Relaxed structures: Sc3C2

In Sc3C2 at 5 GPa, every Sc atom was replaced by Ti, Y or La. Each began in the structure of Sc3C2, and the atoms and the lattice relaxed at 5 GPa within its symmetry.

Sc3C2 (R-3m), at 5 GPa, relaxed in SG4 (VASP):
{"group": "R-3m", "cell": {"a": 3.283, "c": 24.634}, "sites": [["C", "6c", 0, 0, 0.3911], ["Sc", "3a", 0, 0, 0], ["Sc", "6c", 0, 0, 0.2332]]}

Ti3C2 (R-3m), at 5 GPa, relaxed in r2SCAN (VASP):
{"group": "R-3m", "cell": {"a": 3.05, "c": 21.914}, "sites": [["C", "6c", 0, 0, 0.3919], ["Ti", "3a", 0, 0, 0], ["Ti", "6c", 0, 0, 0.2248]]}

Ti3C2 (R-3m), at 5 GPa, relaxed in PBEsol (VASP):
{"group": "R-3m", "cell": {"a": 3.025, "c": 21.674}, "sites": [["C", "6c", 0, 0, 0.392], ["Ti", "3a", 0, 0, 0], ["Ti", "6c", 0, 0, 0.2247]]}

Ti3C2 (R-3m), at 5 GPa, relaxed in SG4 (VASP):
{"group": "R-3m", "cell": {"a": 3.024, "c": 21.69}, "sites": [["C", "6c", 0, 0, 0.3919], ["Ti", "3a", 0, 0, 0], ["Ti", "6c", 0, 0, 0.2248]]}

Y3C2 (R-3m), at 5 GPa, relaxed in r2SCAN (VASP):
{"group": "R-3m", "cell": {"a": 3.565, "c": 27.116}, "sites": [["C", "6c", 0, 0, 0.3914], ["Y", "3a", 0, 0, 0], ["Y", "6c", 0, 0, 0.233]]}

Y3C2 (R-3m), at 5 GPa, relaxed in PBEsol (VASP):
{"group": "R-3m", "cell": {"a": 3.517, "c": 26.72}, "sites": [["C", "6c", 0, 0, 0.3917], ["Y", "3a", 0, 0, 0], ["Y", "6c", 0, 0, 0.2318]]}

Y3C2 (R-3m), at 5 GPa, relaxed in SG4 (VASP):
{"group": "R-3m", "cell": {"a": 3.516, "c": 26.746}, "sites": [["C", "6c", 0, 0, 0.3915], ["Y", "3a", 0, 0, 0], ["Y", "6c", 0, 0, 0.232]]}

La3C2 (R-3m), at 5 GPa, relaxed in r2SCAN (VASP):
{"group": "R-3m", "cell": {"a": 3.716, "c": 29.252}, "sites": [["C", "6c", 0, 0, 0.393], ["La", "3a", 0, 0, 0], ["La", "6c", 0, 0, 0.2308]]}

La3C2 (R-3m), at 5 GPa, relaxed in PBEsol (VASP):
{"group": "R-3m", "cell": {"a": 3.654, "c": 28.484}, "sites": [["C", "6c", 0, 0, 0.3941], ["La", "3a", 0, 0, 0], ["La", "6c", 0, 0, 0.2286]]}

La3C2 (R-3m), at 5 GPa, relaxed in SG4 (VASP):
{"group": "R-3m", "cell": {"a": 3.646, "c": 28.506}, "sites": [["C", "6c", 0, 0, 0.3939], ["La", "3a", 0, 0, 0], ["La", "6c", 0, 0, 0.2288]]}
